Relaxed structures from a DFT study of an adlayer of Cp on Si-terminated tetragonal WSi2(112)

They can include metastable forms and reference structures, such as a clean host or a free molecule. Learned potentials proposed many of the starting structures, and made any amorphous part.

A slab (C30H30Si80W32), relaxed in rev-vdW-DF2 with the first 64 atoms held:
172
Lattice="12.8777 0 0 -0.055 12.8776 0 0 0 27.5" pbc="T T F"
Si 3.079 3.092 6
Si 9.518 3.092 6
Si 6.285 6.311 6
Si 12.723 6.311 6
Si 3.051 9.531 6
Si 9.49 9.531 6
Si 6.257 12.75 6
Si 12.696 12.75 6
Si 5.51 2.3 6.67
Si 11.949 2.3 6.67
Si 2.277 5.519 6.67
Si 8.715 5.519 6.67
Si 5.482 8.739 6.67
Si 11.921 8.739 6.67
Si 2.249 11.958 6.67
Si 8.688 11.958 6.67
W 1.479 1.485 7.322
W 7.918 1.485 7.322
W 4.685 4.705 7.322
W 11.123 4.705 7.322
W 1.451 7.924 7.322
W 7.89 7.924 7.322
W 4.657 11.144 7.322
W 11.096 11.144 7.322
Si 3.887 0.671 7.973
Si 10.326 0.671 7.973
Si 0.654 3.89 7.973
Si 7.093 3.89 7.973
Si 3.86 7.109 7.973
Si 10.299 7.109 7.973
Si 0.626 10.329 7.973
Si 7.065 10.329 7.973
Si 3.085 3.098 8.643
Si 9.524 3.098 8.643
Si 6.29 6.317 8.643
Si 12.729 6.317 8.643
Si 3.057 9.537 8.643
Si 9.496 9.537 8.643
Si 6.263 12.756 8.643
Si 12.702 12.756 8.643
W 5.493 2.283 9.294
W 11.932 2.283 9.294
W 2.26 5.503 9.294
W 8.699 5.503 9.294
W 5.465 8.722 9.294
W 11.904 8.722 9.294
W 2.232 11.941 9.294
W 8.671 11.941 9.294
Si 1.462 1.469 9.946
Si 7.901 1.469 9.946
Si 4.668 4.688 9.946
Si 11.107 4.688 9.946
Si 1.435 7.907 9.946
Si 7.874 7.907 9.946
Si 4.64 11.127 9.946
Si 11.079 11.127 9.946
Si 3.893 0.676 10.616
Si 10.332 0.676 10.616
Si 0.66 3.896 10.616
Si 7.099 3.896 10.616
Si 3.866 7.115 10.616
Si 10.304 7.115 10.616
Si 0.632 10.335 10.616
Si 7.071 10.335 10.616
W 3.086 3.098 11.25
W 6.289 6.309 11.248
W 3.059 9.537 11.25
W 6.262 12.748 11.248
W 9.516 3.099 11.277
W 12.728 6.316 11.269
W 9.488 9.538 11.277
W 12.701 12.755 11.269
Si 5.512 2.299 11.864
Si 11.952 2.295 11.885
Si 2.268 5.527 11.874
Si 8.713 5.517 11.879
Si 5.485 8.737 11.864
Si 11.924 8.734 11.885
Si 2.24 11.965 11.874
Si 8.685 11.956 11.879
Si 1.446 1.457 12.805
Si 7.901 1.452 12.78
Si 4.656 4.689 12.753
Si 11.109 4.685 12.786
Si 1.419 7.895 12.806
Si 7.873 7.891 12.78
Si 4.628 11.128 12.754
Si 11.081 11.124 12.786
W 0.677 3.912 13.143
W 0.649 10.351 13.143
W 3.918 0.703 13.156
W 10.344 0.684 13.158
W 7.115 3.917 13.185
W 3.891 7.142 13.156
W 10.316 7.123 13.158
W 7.087 10.356 13.184
Si 3.037 3.058 13.845
Si 3.01 9.498 13.845
Si 9.508 3.067 13.899
Si 6.275 6.284 13.863
Si 12.701 6.27 13.898
Si 9.48 9.506 13.899
Si 6.247 12.723 13.863
Si 12.674 12.709 13.898
Si 5.553 2.309 14.332
Si 5.524 8.749 14.332
Si 11.992 2.344 14.489
Si 2.46 5.427 14.482
Si 8.739 5.589 14.505
Si 11.965 8.781 14.489
Si 2.425 11.872 14.481
Si 8.712 12.027 14.504
H 3.973 5.635 16.3
H 3.943 12.058 16.296
H 7.996 1.465 16.403
C 12.146 2.37 16.43
C 2.889 5.444 16.392
H 7.973 7.904 16.405
C 12.118 8.81 16.429
C 2.856 11.887 16.39
H 0.365 2.296 16.53
C 8.474 5.685 16.457
H 0.337 8.736 16.53
C 8.446 12.125 16.456
C 7.666 0.457 16.647
C 7.641 6.896 16.649
H 2.221 1.153 16.728
H 11.963 4.624 16.655
H 2.161 7.574 16.738
H 11.938 11.065 16.65
H 9.507 5.739 16.825
H 9.479 12.181 16.825
C 2.164 0.113 17.046
H 11.561 0.256 17.014
H 2.973 3.248 16.979
H 7.948 3.541 16.986
C 11.597 3.645 16.959
C 7.633 4.58 16.957
H 11.531 6.697 17.017
H 2.902 9.691 16.985
H 7.923 9.98 16.987
C 11.57 10.087 16.956
C 7.606 11.019 16.957
C 2.119 6.531 17.05
C 6.45 0.075 17.153
C 11.39 1.321 17.151
C 2.544 4.232 17.167
C 6.426 6.516 17.155
C 11.361 7.763 17.152
C 2.492 10.684 17.171
C 6.423 5.08 17.346
C 6.394 11.517 17.345
H 5.615 0.74 17.379
H 5.592 7.183 17.383
H 5.584 4.502 17.735
H 5.557 10.938 17.733
C 10.626 3.357 17.872
C 10.599 9.801 17.869
C 10.492 1.915 17.986
C 10.464 8.359 17.986
C 1.643 4.567 18.134
C 1.373 5.992 18.056
C 1.602 11.04 18.141
C 1.357 12.469 18.058
H 10.037 4.078 18.438
H 10.011 10.524 18.434
H 9.778 1.406 18.633
H 9.749 7.852 18.633
H 0.729 0.146 18.701
H 0.678 6.532 18.699
H 1.182 3.885 18.848
H 1.131 10.369 18.859

A slab (C35H35Si80W32), relaxed in rev-vdW-DF2 with the first 64 atoms held:
182
Lattice="12.8777 0 0 -0.055 12.8776 0 0 0 27.5" pbc="T T F"
Si 3.079 3.092 6
Si 9.518 3.092 6
Si 6.285 6.311 6
Si 12.723 6.311 6
Si 3.051 9.531 6
Si 9.49 9.531 6
Si 6.257 12.75 6
Si 12.696 12.75 6
Si 5.51 2.3 6.67
Si 11.949 2.3 6.67
Si 2.277 5.519 6.67
Si 8.715 5.519 6.67
Si 5.482 8.739 6.67
Si 11.921 8.739 6.67
Si 2.249 11.958 6.67
Si 8.688 11.958 6.67
W 1.479 1.485 7.322
W 7.918 1.485 7.322
W 4.685 4.705 7.322
W 11.123 4.705 7.322
W 1.451 7.924 7.322
W 7.89 7.924 7.322
W 4.657 11.144 7.322
W 11.096 11.144 7.322
Si 3.887 0.671 7.973
Si 10.326 0.671 7.973
Si 0.654 3.89 7.973
Si 7.093 3.89 7.973
Si 3.86 7.109 7.973
Si 10.299 7.109 7.973
Si 0.626 10.329 7.973
Si 7.065 10.329 7.973
Si 3.085 3.098 8.643
Si 9.524 3.098 8.643
Si 6.29 6.317 8.643
Si 12.729 6.317 8.643
Si 3.057 9.537 8.643
Si 9.496 9.537 8.643
Si 6.263 12.756 8.643
Si 12.702 12.756 8.643
W 5.493 2.283 9.294
W 11.932 2.283 9.294
W 2.26 5.503 9.294
W 8.699 5.503 9.294
W 5.465 8.722 9.294
W 11.904 8.722 9.294
W 2.232 11.941 9.294
W 8.671 11.941 9.294
Si 1.462 1.469 9.946
Si 7.901 1.469 9.946
Si 4.668 4.688 9.946
Si 11.107 4.688 9.946
Si 1.435 7.907 9.946
Si 7.874 7.907 9.946
Si 4.64 11.127 9.946
Si 11.079 11.127 9.946
Si 3.893 0.676 10.616
Si 10.332 0.676 10.616
Si 0.66 3.896 10.616
Si 7.099 3.896 10.616
Si 3.866 7.115 10.616
Si 10.304 7.115 10.616
Si 0.632 10.335 10.616
Si 7.071 10.335 10.616
W 6.288 6.318 11.25
W 12.736 6.313 11.249
W 3.089 3.098 11.255
W 9.521 3.098 11.268
W 3.053 9.537 11.253
W 9.495 9.538 11.268
W 6.265 12.749 11.261
W 12.698 12.757 11.27
Si 5.517 2.304 11.88
Si 11.952 2.293 11.892
Si 2.281 5.517 11.876
Si 8.721 5.513 11.886
Si 5.482 8.739 11.864
Si 11.92 8.738 11.882
Si 2.243 11.961 11.879
Si 8.68 11.965 11.898
Si 7.899 1.447 12.814
Si 1.444 1.46 12.809
Si 4.658 4.671 12.791
Si 11.095 4.676 12.786
Si 1.431 7.897 12.781
Si 7.873 7.901 12.751
Si 4.617 11.128 12.769
Si 11.092 11.121 12.772
W 3.904 0.696 13.134
W 0.685 3.913 13.138
W 7.114 3.915 13.148
W 10.331 7.126 13.14
W 0.646 10.344 13.148
W 10.349 0.685 13.164
W 3.889 7.144 13.157
W 7.087 10.351 13.171
Si 12.702 6.246 13.849
Si 3.052 3.041 13.859
Si 9.446 3.074 13.893
Si 6.246 6.276 13.856
Si 2.996 9.531 13.876
Si 9.508 9.465 13.885
Si 6.218 12.709 13.873
Si 12.653 12.719 13.906
Si 5.475 8.808 14.328
Si 5.593 2.284 14.489
Si 11.827 2.524 14.501
Si 2.402 5.508 14.498
Si 8.618 5.771 14.51
Si 12.151 8.602 14.5
Si 8.925 11.812 14.516
Si 2.257 12.029 14.476
H 3.895 5.031 16.21
H 8.381 8.321 16.234
H 12.562 3.857 16.314
H 7.847 12.851 16.27
C 5.587 2.536 16.421
C 12.019 2.896 16.414
H 5.625 3.641 16.448
C 2.88 5.448 16.394
C 12.426 8.419 16.412
H 4.682 11.479 16.382
C 2.468 12.037 16.412
C 8.506 11.961 16.387
C 8.54 6.053 16.457
H 0.567 8.842 16.486
H 2.66 0.238 16.599
C 7.928 7.399 16.593
H 3.493 7.632 16.63
H 0.913 1.496 16.748
H 7.818 2.094 16.679
H 9.607 5.994 16.73
H 0.113 6.222 16.669
H 6.849 10.425 16.681
C 3.683 11.246 16.749
C 6.796 1.897 17.006
C 12.337 7.043 16.955
H 11.197 10.239 17.045
H 10.43 0.158 17.103
C 12.838 1.87 17.117
H 3.428 2.243 17.058
H 10.02 3.762 17.082
C 2.995 6.771 17.072
C 7.74 10.9 17.088
C 4.468 1.96 17.199
H 1.844 3.577 17.201
C 7.61 5.16 17.172
C 6.734 7.273 17.25
C 11.408 9.181 17.182
C 1.384 11.4 17.194
H 0.347 11.731 17.186
C 10.826 3.059 17.282
H 7.773 4.098 17.327
C 9.609 12.298 17.32
C 2.122 4.614 17.362
H 6.047 8.086 17.488
C 6.533 5.884 17.605
C 3.327 10.253 17.615
C 11.383 7.011 17.928
C 1.905 10.349 17.891
C 6.407 1.039 17.994
H 3.999 9.512 18.049
C 4.963 1.081 18.114
H 5.67 5.496 18.147
C 10.795 8.333 18.056
C 12.195 1.498 18.258
C 2.394 6.692 18.289
C 8.309 10.685 18.306
C 10.951 2.245 18.366
C 1.852 5.355 18.47
H 11.113 6.141 18.529
H 1.344 9.682 18.545
C 9.468 11.553 18.452
H 7.067 0.407 18.588
H 9.985 8.589 18.736
H 4.379 0.49 18.819
H 12.544 0.753 18.974
H 2.311 7.497 19.019
H 7.957 9.978 19.057
H 10.232 2.146 19.18
H 1.302 5.015 19.347
H 10.125 11.577 19.322

A slab (C35H35Si80W32), relaxed in rev-vdW-DF2 with the first 64 atoms held:
182
Lattice="12.8777 0 0 -0.055 12.8776 0 0 0 27.5" pbc="T T F"
Si 3.079 3.092 6
Si 9.518 3.092 6
Si 6.285 6.311 6
Si 12.723 6.311 6
Si 3.051 9.531 6
Si 9.49 9.531 6
Si 6.257 12.75 6
Si 12.696 12.75 6
Si 5.51 2.3 6.67
Si 11.949 2.3 6.67
Si 2.277 5.519 6.67
Si 8.715 5.519 6.67
Si 5.482 8.739 6.67
Si 11.921 8.739 6.67
Si 2.249 11.958 6.67
Si 8.688 11.958 6.67
W 1.479 1.485 7.322
W 7.918 1.485 7.322
W 4.685 4.705 7.322
W 11.123 4.705 7.322
W 1.451 7.924 7.322
W 7.89 7.924 7.322
W 4.657 11.144 7.322
W 11.096 11.144 7.322
Si 3.887 0.671 7.973
Si 10.326 0.671 7.973
Si 0.654 3.89 7.973
Si 7.093 3.89 7.973
Si 3.86 7.109 7.973
Si 10.299 7.109 7.973
Si 0.626 10.329 7.973
Si 7.065 10.329 7.973
Si 3.085 3.098 8.643
Si 9.524 3.098 8.643
Si 6.29 6.317 8.643
Si 12.729 6.317 8.643
Si 3.057 9.537 8.643
Si 9.496 9.537 8.643
Si 6.263 12.756 8.643
Si 12.702 12.756 8.643
W 5.493 2.283 9.294
W 11.932 2.283 9.294
W 2.26 5.503 9.294
W 8.699 5.503 9.294
W 5.465 8.722 9.294
W 11.904 8.722 9.294
W 2.232 11.941 9.294
W 8.671 11.941 9.294
Si 1.462 1.469 9.946
Si 7.901 1.469 9.946
Si 4.668 4.688 9.946
Si 11.107 4.688 9.946
Si 1.435 7.907 9.946
Si 7.874 7.907 9.946
Si 4.64 11.127 9.946
Si 11.079 11.127 9.946
Si 3.893 0.676 10.616
Si 10.332 0.676 10.616
Si 0.66 3.896 10.616
Si 7.099 3.896 10.616
Si 3.866 7.115 10.616
Si 10.304 7.115 10.616
Si 0.632 10.335 10.616
Si 7.071 10.335 10.616
W 6.287 6.319 11.249
W 12.736 6.314 11.249
W 3.089 3.098 11.255
W 9.521 3.098 11.267
W 3.052 9.538 11.253
W 9.494 9.538 11.268
W 6.265 12.749 11.262
W 12.698 12.757 11.27
Si 5.516 2.305 11.88
Si 11.95 2.295 11.892
Si 2.281 5.518 11.875
Si 8.721 5.513 11.887
Si 5.481 8.74 11.864
Si 11.919 8.738 11.883
Si 2.243 11.96 11.88
Si 8.68 11.965 11.898
Si 7.871 7.903 12.749
Si 7.897 1.448 12.813
Si 1.445 1.462 12.802
Si 4.656 4.671 12.792
Si 11.093 4.676 12.791
Si 1.43 7.899 12.78
Si 4.615 11.129 12.772
Si 11.091 11.122 12.773
W 3.902 0.697 13.135
W 0.685 3.913 13.138
W 7.113 3.916 13.148
W 10.33 7.127 13.14
W 0.644 10.345 13.149
W 10.348 0.686 13.164
W 3.888 7.145 13.156
W 7.086 10.351 13.171
Si 12.702 6.248 13.848
Si 3.05 3.043 13.861
Si 9.443 3.073 13.891
Si 6.239 6.277 13.853
Si 2.992 9.535 13.879
Si 9.507 9.469 13.885
Si 6.217 12.711 13.873
Si 12.651 12.722 13.905
Si 5.466 8.815 14.327
Si 5.589 2.29 14.489
Si 11.826 2.527 14.504
Si 2.393 5.516 14.495
Si 8.601 5.793 14.513
Si 12.143 8.607 14.5
Si 8.915 11.821 14.517
Si 2.236 12.049 14.477
H 3.886 5.052 16.213
H 8.363 8.356 16.227
H 7.914 0.01 16.267
H 12.537 3.864 16.325
C 5.58 2.55 16.42
C 11.98 2.911 16.419
H 5.601 3.655 16.442
C 2.864 5.455 16.391
C 12.409 8.418 16.414
H 4.649 11.494 16.394
C 8.489 11.978 16.386
C 2.439 12.061 16.414
C 8.506 6.087 16.46
H 0.557 8.821 16.49
H 2.632 0.262 16.596
C 7.901 7.438 16.586
H 3.445 7.645 16.646
H 7.816 2.139 16.678
H 9.568 6.024 16.745
H 0.048 6.211 16.672
H 6.788 10.486 16.657
C 3.648 11.265 16.757
H 0.848 1.502 16.851
C 6.798 1.93 17.008
H 9.964 3.803 16.991
C 12.29 7.046 16.959
H 11.213 10.263 17.04
H 10.438 0.116 17.123
H 3.426 2.23 17.06
C 2.951 6.776 17.075
C 7.688 10.935 17.075
C 12.76 1.89 17.171
C 4.469 1.961 17.201
C 10.754 3.097 17.236
H 1.841 3.567 17.169
C 7.564 5.204 17.172
C 6.702 7.324 17.234
C 11.404 9.202 17.18
C 1.349 11.429 17.192
H 0.313 11.767 17.181
H 7.72 4.143 17.336
C 2.102 4.606 17.342
C 9.594 12.277 17.33
H 6.02 8.143 17.466
C 6.489 5.937 17.594
C 3.284 10.273 17.621
C 11.336 7.035 17.931
C 1.861 10.376 17.892
C 6.421 1.071 17.999
C 4.976 1.093 18.12
H 5.619 5.558 18.132
C 10.773 8.368 18.055
H 3.95 9.528 18.058
C 12.069 1.542 18.29
C 10.825 2.298 18.334
C 2.33 6.684 18.282
C 8.242 10.696 18.295
C 1.802 5.339 18.448
H 11.049 6.172 18.535
H 1.295 9.713 18.545
C 9.422 11.53 18.456
H 7.09 0.451 18.595
H 9.967 8.642 18.733
H 4.401 0.496 18.827
H 12.382 0.807 19.032
H 2.222 7.486 19.012
H 7.867 9.991 19.038
H 10.073 2.215 19.118
H 1.239 4.988 19.312
H 10.073 11.529 19.331

A slab (C35H35Si80W32), relaxed in rev-vdW-DF2 with the first 64 atoms held:
182
Lattice="12.8777 0 0 -0.055 12.8776 0 0 0 27.5" pbc="T T F"
Si 3.079 3.092 6
Si 9.518 3.092 6
Si 6.285 6.311 6
Si 12.723 6.311 6
Si 3.051 9.531 6
Si 9.49 9.531 6
Si 6.257 12.75 6
Si 12.696 12.75 6
Si 5.51 2.3 6.67
Si 11.949 2.3 6.67
Si 2.277 5.519 6.67
Si 8.715 5.519 6.67
Si 5.482 8.739 6.67
Si 11.921 8.739 6.67
Si 2.249 11.958 6.67
Si 8.688 11.958 6.67
W 1.479 1.485 7.322
W 7.918 1.485 7.322
W 4.685 4.705 7.322
W 11.123 4.705 7.322
W 1.451 7.924 7.322
W 7.89 7.924 7.322
W 4.657 11.144 7.322
W 11.096 11.144 7.322
Si 3.887 0.671 7.973
Si 10.326 0.671 7.973
Si 0.654 3.89 7.973
Si 7.093 3.89 7.973
Si 3.86 7.109 7.973
Si 10.299 7.109 7.973
Si 0.626 10.329 7.973
Si 7.065 10.329 7.973
Si 3.085 3.098 8.643
Si 9.524 3.098 8.643
Si 6.29 6.317 8.643
Si 12.729 6.317 8.643
Si 3.057 9.537 8.643
Si 9.496 9.537 8.643
Si 6.263 12.756 8.643
Si 12.702 12.756 8.643
W 5.493 2.283 9.294
W 11.932 2.283 9.294
W 2.26 5.503 9.294
W 8.699 5.503 9.294
W 5.465 8.722 9.294
W 11.904 8.722 9.294
W 2.232 11.941 9.294
W 8.671 11.941 9.294
Si 1.462 1.469 9.946
Si 7.901 1.469 9.946
Si 4.668 4.688 9.946
Si 11.107 4.688 9.946
Si 1.435 7.907 9.946
Si 7.874 7.907 9.946
Si 4.64 11.127 9.946
Si 11.079 11.127 9.946
Si 3.893 0.676 10.616
Si 10.332 0.676 10.616
Si 0.66 3.896 10.616
Si 7.099 3.896 10.616
Si 3.866 7.115 10.616
Si 10.304 7.115 10.616
Si 0.632 10.335 10.616
Si 7.071 10.335 10.616
W 3.084 3.104 11.25
W 9.52 3.097 11.266
W 6.289 6.317 11.251
W 12.733 6.321 11.266
W 3.053 9.537 11.251
W 9.491 9.537 11.257
W 6.266 12.752 11.272
W 12.697 12.757 11.273
Si 5.507 2.307 11.878
Si 11.95 2.293 11.891
Si 2.281 5.517 11.881
Si 8.718 5.511 11.883
Si 5.479 8.741 11.864
Si 11.919 8.746 11.881
Si 8.693 11.949 11.9
Si 2.242 11.963 11.876
Si 1.444 1.461 12.81
Si 7.892 1.472 12.752
Si 4.649 4.68 12.796
Si 11.097 4.679 12.796
Si 1.427 7.914 12.773
Si 7.867 7.893 12.754
Si 4.623 11.134 12.767
Si 11.064 11.126 12.824
W 3.905 0.7 13.125
W 0.678 3.915 13.136
W 10.326 7.124 13.143
W 0.645 10.351 13.145
W 10.331 0.697 13.168
W 7.108 3.91 13.151
W 3.887 7.147 13.156
W 7.091 10.347 13.172
Si 3.021 3.067 13.852
Si 9.434 3.081 13.891
Si 6.242 6.276 13.862
Si 12.686 6.292 13.874
Si 2.993 9.539 13.871
Si 9.461 9.488 13.858
Si 12.645 12.731 13.906
Si 6.201 12.754 13.893
Si 5.466 8.811 14.325
Si 5.442 2.417 14.49
Si 11.807 2.534 14.493
Si 2.237 5.67 14.508
Si 8.628 5.729 14.499
Si 11.957 8.783 14.497
Si 2.272 12.027 14.47
Si 8.581 12.154 14.532
H 9.548 10.899 16.215
H 12.467 3.922 16.259
H 8.383 8.217 16.296
H 4.758 11.415 16.318
C 5.355 2.646 16.411
C 11.993 2.928 16.394
H 5.679 3.704 16.441
H 3.632 5.206 16.365
C 2.629 5.678 16.425
C 12.204 8.713 16.422
C 8.729 11.638 16.385
C 2.588 12.134 16.378
H 2.867 0.335 16.473
C 8.553 5.947 16.455
H 3.312 7.858 16.548
H 0.431 8.761 16.466
C 7.934 7.285 16.634
H 7.017 10.148 16.612
H 0.988 1.648 16.66
H 9.616 5.88 16.732
C 3.761 11.292 16.741
H 3.131 2.967 16.776
H 11.722 10.911 16.797
H 11.941 6.509 16.929
H 7.337 1.634 16.968
C 2.719 7.059 16.988
C 0.032 1.971 17.072
C 4.042 2.46 17.075
C 7.623 5.022 17.131
C 11.643 7.537 17.13
C 11.535 9.874 17.066
C 7.613 10.935 17.07
H 10.103 0.417 17.208
C 6.275 1.76 17.175
H 9.984 3.69 17.155
H 7.783 3.951 17.23
C 10.844 3.048 17.325
H 1.45 3.922 17.305
C 6.739 7.132 17.281
C 1.508 11.665 17.271
H 0.51 12.093 17.289
C 1.722 4.971 17.367
C 9.222 12.614 17.387
H 6.041 7.93 17.538
C 6.546 5.73 17.59
C 3.381 10.423 17.723
C 10.681 9.416 18.026
C 4.187 1.594 18.115
H 5.683 5.321 18.117
C 1.95 7.124 18.109
C 10.756 7.968 18.071
C 1.985 10.656 18.051
C 5.565 1.151 18.167
H 4.02 9.68 18.203
C 12.355 1.595 18.258
C 1.329 5.833 18.341
C 7.514 11.415 18.338
C 11.085 2.283 18.425
C 8.51 12.457 18.537
H 10.033 10.032 18.65
H 10.176 7.338 18.746
H 1.808 7.998 18.74
H 3.398 1.263 18.792
H 1.409 10.117 18.802
H 5.957 0.44 18.889
H 12.784 0.895 18.974
H 6.801 11.076 19.092
H 0.657 5.601 19.167
H 10.429 2.181 19.289
H 8.705 0.142 19.46

A slab (C35H35Si80W32), relaxed in rev-vdW-DF2 with the first 64 atoms held:
182
Lattice="12.8777 0 0 -0.055 12.8776 0 0 0 27.5" pbc="T T F"
Si 3.079 3.092 6
Si 9.518 3.092 6
Si 6.285 6.311 6
Si 12.723 6.311 6
Si 3.051 9.531 6
Si 9.49 9.531 6
Si 6.257 12.75 6
Si 12.696 12.75 6
Si 5.51 2.3 6.67
Si 11.949 2.3 6.67
Si 2.277 5.519 6.67
Si 8.715 5.519 6.67
Si 5.482 8.739 6.67
Si 11.921 8.739 6.67
Si 2.249 11.958 6.67
Si 8.688 11.958 6.67
W 1.479 1.485 7.322
W 7.918 1.485 7.322
W 4.685 4.705 7.322
W 11.123 4.705 7.322
W 1.451 7.924 7.322
W 7.89 7.924 7.322
W 4.657 11.144 7.322
W 11.096 11.144 7.322
Si 3.887 0.671 7.973
Si 10.326 0.671 7.973
Si 0.654 3.89 7.973
Si 7.093 3.89 7.973
Si 3.86 7.109 7.973
Si 10.299 7.109 7.973
Si 0.626 10.329 7.973
Si 7.065 10.329 7.973
Si 3.085 3.098 8.643
Si 9.524 3.098 8.643
Si 6.29 6.317 8.643
Si 12.729 6.317 8.643
Si 3.057 9.537 8.643
Si 9.496 9.537 8.643
Si 6.263 12.756 8.643
Si 12.702 12.756 8.643
W 5.493 2.283 9.294
W 11.932 2.283 9.294
W 2.26 5.503 9.294
W 8.699 5.503 9.294
W 5.465 8.722 9.294
W 11.904 8.722 9.294
W 2.232 11.941 9.294
W 8.671 11.941 9.294
Si 1.462 1.469 9.946
Si 7.901 1.469 9.946
Si 4.668 4.688 9.946
Si 11.107 4.688 9.946
Si 1.435 7.907 9.946
Si 7.874 7.907 9.946
Si 4.64 11.127 9.946
Si 11.079 11.127 9.946
Si 3.893 0.676 10.616
Si 10.332 0.676 10.616
Si 0.66 3.896 10.616
Si 7.099 3.896 10.616
Si 3.866 7.115 10.616
Si 10.304 7.115 10.616
Si 0.632 10.335 10.616
Si 7.071 10.335 10.616
W 6.285 6.317 11.245
W 3.088 3.097 11.254
W 9.524 3.103 11.267
W 12.731 6.316 11.265
W 3.051 9.535 11.252
W 9.491 9.536 11.266
W 6.267 12.747 11.267
W 12.7 12.757 11.27
Si 5.513 2.301 11.881
Si 11.956 2.298 11.893
Si 2.273 5.523 11.883
Si 8.716 5.515 11.882
Si 5.48 8.738 11.864
Si 11.925 8.728 11.874
Si 2.246 11.961 11.878
Si 8.678 11.966 11.887
Si 1.446 1.464 12.803
Si 7.902 1.451 12.804
Si 4.654 4.668 12.78
Si 11.106 4.685 12.792
Si 1.423 7.896 12.796
Si 7.864 7.89 12.753
Si 4.618 11.128 12.768
Si 11.086 11.129 12.751
W 3.908 0.689 13.138
W 0.691 3.919 13.146
W 7.111 3.911 13.147
W 0.639 10.351 13.142
W 10.351 0.689 13.157
W 3.888 7.144 13.16
W 10.32 7.132 13.156
W 7.089 10.35 13.179
Si 3.065 3.025 13.856
Si 9.459 3.074 13.884
Si 6.237 6.27 13.851
Si 12.69 6.272 13.909
Si 2.988 9.531 13.87
Si 9.48 9.485 13.866
Si 6.235 12.707 13.885
Si 12.656 12.728 13.905
Si 5.472 8.808 14.329
Si 5.649 2.236 14.494
Si 11.859 2.508 14.503
Si 2.474 5.439 14.51
Si 8.607 5.717 14.498
Si 11.951 8.791 14.461
Si 8.916 11.846 14.501
Si 2.249 12.026 14.478
H 4.09 4.922 16.041
H 8.147 8.234 16.136
H 1.415 8.108 16.159
H 4.678 11.407 16.311
C 5.664 2.415 16.433
C 11.983 2.864 16.43
H 12.456 3.863 16.368
C 3.098 5.314 16.37
C 8.454 5.982 16.432
C 12.118 8.722 16.411
C 8.799 11.919 16.42
C 2.479 12.001 16.417
H 8.439 0.063 16.499
H 5.649 3.518 16.515
C 0.421 7.843 16.51
H 2.682 0.196 16.616
H 7.915 2.073 16.627
C 7.788 7.305 16.573
H 9.517 5.972 16.706
H 3.767 7.466 16.664
H 12.236 9.784 16.66
C 3.688 11.186 16.707
H 0.955 1.581 16.817
H 10.986 12.418 16.803
H 6.906 10.743 16.9
C 6.915 1.823 16.983
H 9.884 3.534 16.989
C 12.827 1.858 17.13
H 3.54 1.987 17.096
C 3.347 6.573 17.123
C 0.034 6.667 17.107
C 11.041 7.978 17.079
C 7.954 10.931 17.133
C 10.125 11.819 17.088
C 4.593 1.761 17.217
C 10.722 2.876 17.209
H 2.156 3.398 17.184
C 7.598 5.069 17.21
H 10.037 8.362 17.222
C 1.408 11.365 17.218
H 0.662 5.801 17.292
C 6.653 7.148 17.317
H 0.382 11.728 17.251
H 7.812 4.02 17.385
C 2.52 4.399 17.39
C 11.53 6.764 17.484
H 5.953 7.941 17.579
C 3.338 10.178 17.56
C 6.533 5.761 17.713
C 1.928 10.292 17.879
C 6.589 0.939 17.969
H 10.988 5.986 18.022
H 4.008 9.416 17.957
C 5.147 0.9 18.114
C 8.695 10.348 18.115
C 10.041 10.901 18.089
C 12.125 1.347 18.179
C 10.816 1.978 18.227
H 5.73 5.351 18.327
C 3.011 6.386 18.426
H 7.287 0.337 18.549
H 1.381 9.608 18.528
C 2.502 5.033 18.594
H 4.606 0.271 18.82
H 8.35 9.579 18.807
H 10.847 10.605 18.761
H 12.472 0.578 18.869
H 10.043 1.753 18.962
H 3.092 7.124 19.225
H 2.132 4.613 19.53
